Relaxed structures: In0.1875Ga0.8125As/In0.1875Al0.8125P on GaAs(001)

Each layer is strained to the substrate's lattice, and an alloy is one quasirandom cell.

A superlattice of the two layers (Al20As24Ga20In8P24), relaxed in r2SCAN:
96
Lattice="7.9917 0 0 0 7.9917 0 0 0 33.6861" pbc="T T T"
In 0 0 0.712
Ga 3.996 0 0.667
Ga 0 3.996 0.71
Ga 3.996 3.996 0.703
As 2.017 3.996 2.136
As 5.975 3.996 2.136
As 2.116 0 2.203
As 5.876 0 2.203
Ga 2.054 2.012 3.583
Ga 5.938 2.012 3.583
Ga 2.054 5.98 3.583
Ga 5.938 5.98 3.583
As 0 1.997 4.889
As 0 5.995 4.889
As 3.996 2.01 5.098
As 3.996 5.982 5.098
In 0 0 6.524
Ga 3.996 0 6.538
In 0 3.996 6.525
Ga 3.996 3.996 6.534
As 2.102 3.996 8.05
As 5.889 3.996 8.05
As 2.088 0 8.066
As 5.904 0 8.066
Ga 2.052 2.008 9.47
Ga 5.939 2.008 9.47
Ga 2.052 5.984 9.47
Ga 5.939 5.984 9.47
As 0 2.082 10.806
As 0 5.91 10.806
As 3.996 1.986 10.964
As 3.996 6.005 10.964
In 0 0 12.349
Ga 0 3.996 12.323
Ga 3.996 0 12.409
Ga 3.996 3.996 12.358
As 2.001 3.996 13.767
As 5.991 3.996 13.767
As 2.073 0 13.899
As 5.919 0 13.899
Ga 2.024 2.037 15.249
Ga 5.968 2.037 15.249
Ga 2.024 5.955 15.249
Ga 5.968 5.955 15.249
As 0 2.101 16.624
As 0 5.89 16.624
As 3.996 2.02 16.709
As 3.996 5.971 16.709
In 0 0 18.141
Al 3.996 0 18.112
Al 3.996 3.996 18.145
Al 0 3.996 18.158
P 2.118 0 19.549
P 5.874 0 19.549
P 2.016 3.996 19.484
P 5.976 3.996 19.484
Al 2.049 2.008 20.833
Al 5.943 2.008 20.833
Al 2.049 5.983 20.833
Al 5.943 5.983 20.833
P 0 1.996 22.035
P 0 5.996 22.035
P 3.996 2.008 22.241
P 3.996 5.984 22.241
In 0 0 23.578
Al 3.996 0 23.585
In 0 3.996 23.577
Al 3.996 3.996 23.578
P 2.097 0 25.02
P 5.895 0 25.02
P 2.11 3.996 25.002
P 5.882 3.996 25.002
Al 2.047 2.009 26.32
Al 5.944 2.009 26.32
Al 2.047 5.983 26.32
Al 5.944 5.983 26.32
P 0 2.091 27.554
P 0 5.901 27.554
P 3.996 1.987 27.709
P 3.996 6.005 27.709
In 0 0 29.001
Al 0 3.996 28.977
Al 3.996 3.996 29.006
Al 3.996 0 29.055
P 2.002 3.996 30.318
P 5.99 3.996 30.318
P 2.082 0 30.456
P 5.91 0 30.456
Al 2.018 2.038 31.699
Al 5.974 2.038 31.699
Al 2.018 5.954 31.699
Al 5.974 5.954 31.699
P 3.996 2.022 33.044
P 0 2.098 32.969
P 0 5.894 32.969
P 3.996 5.97 33.044
